Relaxed structures from a DFT study of tBuNHNH2 adsorbed on hydroxylated α-Al2O3(0001), with 15.3 bridging OH per nm²

They can include metastable forms and reference structures, such as a clean host or a free molecule. Learned potentials proposed many of the starting structures, and made any amorphous part.

The free adsorbate (C4H12N2), relaxed in r2SCAN+rVV10:
18
C4H12N2
C -0.308 1.434 -0.165
C -0.254 -0.081 0.056
C -0.113 -0.391 1.541
C -1.512 -0.736 -0.505
N 0.874 -0.709 -0.661
N 2.125 -0.101 -0.334
H 0.591 1.912 0.228
H -0.393 1.668 -1.231
H -1.169 1.872 0.343
H 0.823 0.015 1.923
H -0.94 0.048 2.103
H -0.113 -1.47 1.702
H -1.621 -0.527 -1.573
H -1.471 -1.817 -0.368
H -2.399 -0.352 0.001
H 0.692 -0.632 -1.66
H 2.843 -0.804 -0.442
H 2.346 0.671 -0.957

A slab (Al49C4H33N2O84), relaxed in r2SCAN+rVV10 with the first 35 atoms held:
172
Lattice="12.5758 0 0 -6.2879 10.891 0 0 0 28" pbc="T T F"
Al 0.001 0 5
Al 8.085 1.556 5
Al 3.594 3.112 5
Al -0.897 4.668 5
Al 7.187 6.224 5
Al 2.696 7.78 5
Al -1.796 9.335 5
O 11.002 0.59 5.137
O 1.299 1.069 5.137
O 3.871 1.453 5.137
O 6.511 2.146 5.137
O 9.383 2.625 5.137
O -0.621 3.009 5.137
O 2.019 3.702 5.137
O 4.892 4.181 5.137
O 7.464 4.565 5.137
O -2.472 5.258 5.137
O 0.401 5.737 5.137
O 2.972 6.121 5.137
O 5.612 6.814 5.137
O -4.091 7.293 5.137
O -1.519 7.677 5.137
O 1.121 8.369 5.137
O 3.994 8.848 5.137
O 6.565 9.233 5.137
O -3.37 9.925 5.137
O -0.498 10.404 5.137
O 2.074 10.789 5.137
Al 5.391 1.038 6.002
Al 0.899 2.594 6.002
Al 8.984 4.149 6.002
Al 4.492 5.705 6.002
Al 0.001 7.261 6.002
Al -4.49 8.817 6.002
Al 3.594 10.373 6.002
Al 2.695 0.519 6.281
Al 10.78 2.075 6.281
Al 6.289 3.631 6.28
Al 1.797 5.187 6.282
Al -2.694 6.742 6.281
Al 5.39 8.298 6.281
Al 0.899 9.854 6.28
O 4.275 0.066 7.281
O 6.789 0.559 7.278
O 9.598 0.933 7.279
O -0.216 1.621 7.281
O 2.298 2.116 7.279
O 5.106 2.489 7.279
O 7.868 3.177 7.281
O 10.382 3.671 7.277
O 0.615 4.044 7.279
O 3.376 4.733 7.28
O 5.89 5.227 7.278
O 8.698 5.601 7.278
O -1.115 6.289 7.28
O 1.399 6.782 7.278
O 4.208 7.156 7.28
O 6.969 7.845 7.282
O -3.093 8.339 7.279
O -0.284 8.713 7.277
O 2.48 9.401 7.28
O 4.993 9.894 7.279
O -4.775 10.268 7.28
Al 8.087 1.554 8.15
Al 3.593 3.112 8.148
Al -1.794 9.333 8.149
Al 0.001 0 8.151
Al -0.897 4.667 8.152
Al 7.187 6.222 8.151
Al 2.695 7.778 8.153
Al 5.389 1.038 8.609
Al 0.897 2.598 8.615
Al 8.981 4.149 8.61
Al 4.485 5.707 8.613
Al 0 7.258 8.612
Al -4.495 8.818 8.611
Al 3.591 10.371 8.612
O 8.361 0.12 9.464
O 11.186 0.477 9.469
O 1.113 0.967 9.468
O 3.869 1.675 9.462
O 6.696 2.033 9.467
O 9.196 2.52 9.466
O -0.626 3.229 9.462
O 2.202 3.59 9.479
O 4.709 4.075 9.464
O 7.463 4.789 9.463
O -2.291 5.143 9.465
O 0.211 5.627 9.463
O 2.968 6.34 9.465
O 5.795 6.7 9.471
O 8.298 7.189 9.466
O -1.52 7.902 9.463
O 1.302 8.263 9.461
O 3.806 8.743 9.467
O 6.564 9.457 9.466
O -3.188 9.814 9.469
O -0.685 10.302 9.466
Al 2.694 0.518 10.383
Al 10.78 2.073 10.386
Al 6.294 3.63 10.38
Al 1.787 5.191 10.417
Al -2.692 6.739 10.382
Al 5.388 8.297 10.389
Al 0.9 9.851 10.383
Al 12.553 0.022 10.723
Al 8.064 1.575 10.72
Al 3.58 3.126 10.711
Al -0.92 4.683 10.722
Al 7.165 6.246 10.723
Al 2.665 7.787 10.724
Al -1.821 9.354 10.718
O 6.944 0.442 11.616
H 4.828 0.599 11.639
O 9.604 1.097 11.568
O -0.424 1.542 11.63
O 2.464 2.001 11.627
O 5.122 2.648 11.561
O 7.666 3.098 11.628
O -2.049 3.553 11.611
H 8.423 3.707 11.647
O 0.609 4.217 11.585
O 3.192 4.643 11.628
O 6.047 5.107 11.618
O 8.706 5.768 11.568
O -1.322 6.212 11.613
O 1.543 6.668 11.591
H -0.553 6.808 11.618
O 4.215 7.321 11.566
O 6.765 7.766 11.632
O -2.941 8.222 11.612
O -0.282 8.892 11.58
O 2.275 9.319 11.628
O 5.143 9.778 11.615
H 3.031 9.93 11.642
O -4.768 10.44 11.571
O -2.216 10.879 11.628
H 0.319 2.169 11.659
H 3.926 5.282 11.65
H 7.521 8.378 11.651
H 7.366 0.151 12.428
H 2.902 1.671 12.416
H -1.644 3.275 12.436
H 6.476 4.805 12.422
H -2.527 7.929 12.427
H 5.549 9.485 12.434
H 9.775 1.365 12.47
H 5.305 2.906 12.463
H 0.73 4.459 12.511
H 8.877 6.038 12.47
H 1.845 6.486 12.507
H 4.346 7.59 12.475
H -0.151 9.223 12.468
H -4.61 10.716 12.473
H 2.484 4.336 13.404
H -0.066 7.228 13.686
H 1.97 8.647 14.078
N 1.968 4.69 14.216
N 2.29 6.084 14.262
H 3.263 6.216 14.54
H -0.374 5.803 14.671
C 0.002 6.826 14.696
H 2.293 4.206 15.051
C 1.986 8.29 15.111
C 1.444 6.865 15.189
H -0.633 7.415 15.36
H 3.017 8.338 15.476
H 1.386 8.958 15.731
C 1.533 6.333 16.622
H 1.127 5.322 16.691
H 2.57 6.32 16.97
H 0.959 6.964 17.303

A slab (Al49C4H33N2O84), relaxed in r2SCAN+rVV10 with the first 35 atoms held:
172
Lattice="12.5758 0 0 -6.2879 10.891 0 0 0 28" pbc="T T F"
Al 0.001 0 5
Al 8.085 1.556 5
Al 3.594 3.112 5
Al -0.897 4.668 5
Al 7.187 6.224 5
Al 2.696 7.78 5
Al -1.796 9.335 5
O 11.002 0.59 5.137
O 1.299 1.069 5.137
O 3.871 1.453 5.137
O 6.511 2.146 5.137
O 9.383 2.625 5.137
O -0.621 3.009 5.137
O 2.019 3.702 5.137
O 4.892 4.181 5.137
O 7.464 4.565 5.137
O -2.472 5.258 5.137
O 0.401 5.737 5.137
O 2.972 6.121 5.137
O 5.612 6.814 5.137
O -4.091 7.293 5.137
O -1.519 7.677 5.137
O 1.121 8.369 5.137
O 3.994 8.848 5.137
O 6.565 9.233 5.137
O -3.37 9.925 5.137
O -0.498 10.404 5.137
O 2.074 10.789 5.137
Al 5.391 1.038 6.002
Al 0.899 2.594 6.002
Al 8.984 4.149 6.002
Al 4.492 5.705 6.002
Al 0.001 7.261 6.002
Al -4.49 8.817 6.002
Al 3.594 10.373 6.002
Al 2.696 0.519 6.281
Al 10.78 2.075 6.281
Al 6.289 3.631 6.281
Al 1.797 5.187 6.281
Al -2.694 6.742 6.28
Al 5.39 8.299 6.281
Al 0.899 9.854 6.281
O 4.276 0.065 7.281
O 6.789 0.559 7.279
O 9.597 0.932 7.278
O -0.216 1.62 7.279
O 2.298 2.115 7.277
O 5.106 2.489 7.279
O 7.868 3.178 7.281
O 10.381 3.672 7.277
O 0.616 4.045 7.277
O 3.377 4.733 7.281
O 5.89 5.227 7.279
O 8.698 5.601 7.278
O -1.114 6.289 7.279
O 1.399 6.782 7.279
O 4.207 7.156 7.281
O 6.97 7.845 7.28
O -3.092 8.338 7.279
O -0.283 8.712 7.28
O 2.478 9.4 7.282
O 4.992 9.893 7.278
O -4.775 10.267 7.279
Al 0 0 8.15
Al -0.896 4.666 8.147
Al 7.187 6.222 8.149
Al -1.794 9.334 8.15
Al 8.088 1.555 8.152
Al 3.594 3.11 8.152
Al 2.696 7.777 8.154
Al 5.388 1.039 8.611
Al 0.896 2.594 8.611
Al 8.981 4.149 8.611
Al 4.486 5.706 8.613
Al -0.001 7.258 8.612
Al -4.494 8.819 8.61
Al 3.591 10.373 8.613
O 8.361 0.12 9.467
O 11.183 0.476 9.469
O 1.115 0.962 9.462
O 3.871 1.676 9.463
O 6.693 2.034 9.47
O 9.193 2.518 9.463
O -0.627 3.229 9.453
O 2.203 3.588 9.469
O 4.707 4.077 9.466
O 7.465 4.79 9.466
O -2.291 5.152 9.463
O 0.211 5.629 9.467
O 2.967 6.343 9.469
O 5.795 6.702 9.469
O 8.298 7.191 9.466
O -1.519 7.898 9.467
O 1.303 8.256 9.47
O 3.805 8.743 9.469
O 6.563 9.455 9.464
O -3.186 9.812 9.469
O -0.683 10.299 9.466
Al 2.698 0.519 10.386
Al 10.776 2.076 10.401
Al 6.291 3.629 10.387
Al 1.792 5.18 10.402
Al -2.696 6.74 10.381
Al 5.388 8.298 10.387
Al 0.901 9.851 10.386
Al 12.556 0.02 10.716
Al 8.062 1.575 10.722
Al 3.573 3.134 10.722
Al -0.923 4.668 10.711
Al 7.162 6.245 10.717
Al 2.671 7.795 10.728
Al -1.816 9.357 10.719
O 6.939 0.441 11.613
O 9.597 1.103 11.585
O -0.419 1.539 11.611
O 2.454 1.996 11.609
H 0.308 2.185 11.621
O 5.115 2.657 11.57
O 7.668 3.099 11.63
O -2.05 3.554 11.587
H 8.433 3.701 11.642
O 0.617 4.209 11.565
O 3.171 4.652 11.631
O 6.044 5.111 11.613
O 8.702 5.782 11.584
O -1.311 6.205 11.634
O 1.537 6.667 11.609
H -0.547 6.811 11.627
O 4.215 7.322 11.57
O 6.765 7.766 11.63
O -2.936 8.221 11.614
H 7.512 8.388 11.646
O -0.278 8.878 11.572
O 2.271 9.319 11.632
O 5.145 9.78 11.614
O -4.767 10.433 11.569
O -2.217 10.876 11.63
H 4.824 0.6 11.651
H 3.92 5.272 11.654
H 3.024 9.934 11.66
H 7.354 0.153 12.43
H 2.858 1.714 12.433
H 6.457 4.817 12.428
H -2.516 7.944 12.431
H 5.549 9.487 12.434
H 9.752 1.437 12.47
H 5.272 2.931 12.473
H -1.727 3.364 12.493
H 0.727 4.417 12.497
H 8.814 6.134 12.467
H 1.883 6.373 12.455
H 4.378 7.579 12.477
H -0.112 9.163 12.47
H -4.605 10.712 12.47
H -1.071 5.406 13.466
H 0.857 2.215 13.663
H 11.336 0.99 13.965
N -1.326 3.617 14.312
N -0.725 4.916 14.294
C 0.833 2.518 14.709
H 10.29 3.674 14.653
H 1.37 3.461 14.81
C 11.235 1.327 14.999
H -0.985 5.456 15.117
H 10.172 1.425 15.244
C -0.609 2.654 15.181
H 1.343 1.762 15.31
H 11.655 0.567 15.661
C -0.651 3.097 16.646
H -0.143 4.055 16.779
H -1.683 3.196 16.995
H -0.15 2.369 17.287

A slab (Al49C4H33N2O84), relaxed in r2SCAN+rVV10 with the first 35 atoms held:
172
Lattice="12.5758 0 0 -6.2879 10.891 0 0 0 28" pbc="T T F"
Al 0.001 0 5
Al 8.085 1.556 5
Al 3.594 3.112 5
Al -0.897 4.668 5
Al 7.187 6.224 5
Al 2.696 7.78 5
Al -1.796 9.335 5
O 11.002 0.59 5.137
O 1.299 1.069 5.137
O 3.871 1.453 5.137
O 6.511 2.146 5.137
O 9.383 2.625 5.137
O -0.621 3.009 5.137
O 2.019 3.702 5.137
O 4.892 4.181 5.137
O 7.464 4.565 5.137
O -2.472 5.258 5.137
O 0.401 5.737 5.137
O 2.972 6.121 5.137
O 5.612 6.814 5.137
O -4.091 7.293 5.137
O -1.519 7.677 5.137
O 1.121 8.369 5.137
O 3.994 8.848 5.137
O 6.565 9.233 5.137
O -3.37 9.925 5.137
O -0.498 10.404 5.137
O 2.074 10.789 5.137
Al 5.391 1.038 6.002
Al 0.899 2.594 6.002
Al 8.984 4.149 6.002
Al 4.492 5.705 6.002
Al 0.001 7.261 6.002
Al -4.49 8.817 6.002
Al 3.594 10.373 6.002
Al 2.695 0.52 6.281
Al 10.78 2.075 6.28
Al 6.288 3.631 6.282
Al 1.798 5.186 6.281
Al -2.694 6.743 6.28
Al 5.391 8.298 6.281
Al 0.899 9.854 6.28
O 4.276 0.066 7.28
O 6.789 0.559 7.278
O 9.597 0.933 7.279
O -0.217 1.622 7.279
O 2.298 2.115 7.278
O 5.106 2.489 7.281
O 7.868 3.177 7.282
O 10.382 3.671 7.279
O 0.614 4.045 7.277
O 3.378 4.734 7.281
O 5.891 5.226 7.279
O 8.699 5.601 7.279
O -1.114 6.289 7.28
O 1.4 6.783 7.278
O 4.209 7.156 7.279
O 6.97 7.844 7.28
O -3.092 8.338 7.278
O -0.283 8.712 7.279
O 2.479 9.401 7.281
O 4.992 9.894 7.278
O -4.774 10.266 7.277
Al 0.002 -0.001 8.149
Al -0.895 4.667 8.149
Al -1.796 9.335 8.147
Al 8.086 1.554 8.15
Al 3.593 3.112 8.158
Al 7.187 6.223 8.151
Al 2.698 7.777 8.15
Al 5.384 1.04 8.612
Al 0.898 2.592 8.611
Al 8.979 4.151 8.611
Al 4.49 5.703 8.613
Al -0.001 7.263 8.609
Al -4.493 8.819 8.613
Al 3.592 10.373 8.61
O 8.362 0.122 9.464
O 11.183 0.476 9.468
O 1.107 0.954 9.455
O 3.867 1.674 9.467
O 6.694 2.032 9.47
O 9.197 2.522 9.467
O -0.62 3.235 9.463
O 2.202 3.596 9.461
O 4.703 4.075 9.471
O 7.461 4.788 9.466
O -2.289 5.147 9.468
O 0.214 5.636 9.464
O 2.972 6.344 9.465
O 5.796 6.7 9.47
O 8.298 7.188 9.467
O -1.52 7.9 9.461
O 1.307 8.257 9.467
O 3.808 8.744 9.467
O 6.561 9.452 9.462
O -3.185 9.815 9.469
O -0.68 10.299 9.464
Al 2.687 0.521 10.401
Al 10.782 2.074 10.382
Al 6.285 3.628 10.387
Al 1.799 5.183 10.383
Al -2.696 6.743 10.387
Al 5.392 8.296 10.388
Al 0.904 9.854 10.381
Al 12.557 0.015 10.719
Al 8.064 1.578 10.722
Al 3.56 3.117 10.738
Al -0.922 4.691 10.717
Al 7.163 6.244 10.723
Al 2.675 7.799 10.721
Al -1.81 9.351 10.711
O 6.946 0.44 11.615
H 4.821 0.623 11.634
O 9.607 1.103 11.572
O -0.414 1.55 11.613
O 2.415 1.995 11.563
H 0.354 2.15 11.608
O 5.113 2.648 11.569
O 7.662 3.098 11.631
O -2.042 3.556 11.611
H 8.415 3.713 11.65
O 0.615 4.229 11.58
O 3.17 4.648 11.635
O 6.04 5.109 11.614
H 3.929 5.256 11.65
O 8.705 5.771 11.57
O -1.322 6.212 11.627
O 1.557 6.666 11.618
H -0.572 6.83 11.645
O 4.216 7.324 11.57
O 6.763 7.765 11.629
O -2.939 8.23 11.609
O -0.27 8.873 11.561
O 2.275 9.321 11.629
O 5.145 9.78 11.617
O -4.769 10.432 11.57
O -2.2 10.873 11.623
H 7.513 8.384 11.653
H 3.031 9.933 11.651
H 7.365 0.142 12.426
H -1.628 3.269 12.429
H 6.447 4.819 12.434
H 1.985 6.371 12.426
H -2.557 7.941 12.441
H 5.552 9.496 12.439
H 9.765 1.383 12.473
H 2.517 1.763 12.507
H 5.275 2.912 12.474
H 0.752 4.579 12.46
H 8.868 6.037 12.475
H 4.385 7.594 12.472
H -0.082 9.118 12.466
H -4.608 10.635 12.495
H -2.636 10.626 13.481
H 0.001 0.706 13.782
H 0.764 3.007 13.963
N 2.626 1.201 14.311
N -3.136 10.762 14.363
H 3.338 1.882 14.579
C 0.335 0.471 14.795
H -5.621 10.323 14.838
C 1.045 2.856 15.007
H -2.487 10.653 15.139
C 1.467 1.404 15.213
H 1.86 3.545 15.25
H 12.064 0.592 15.473
H 0.194 3.102 15.644
C 1.853 1.155 16.672
H 2.156 0.117 16.82
H 2.676 1.809 16.975
H 1.009 1.351 17.337
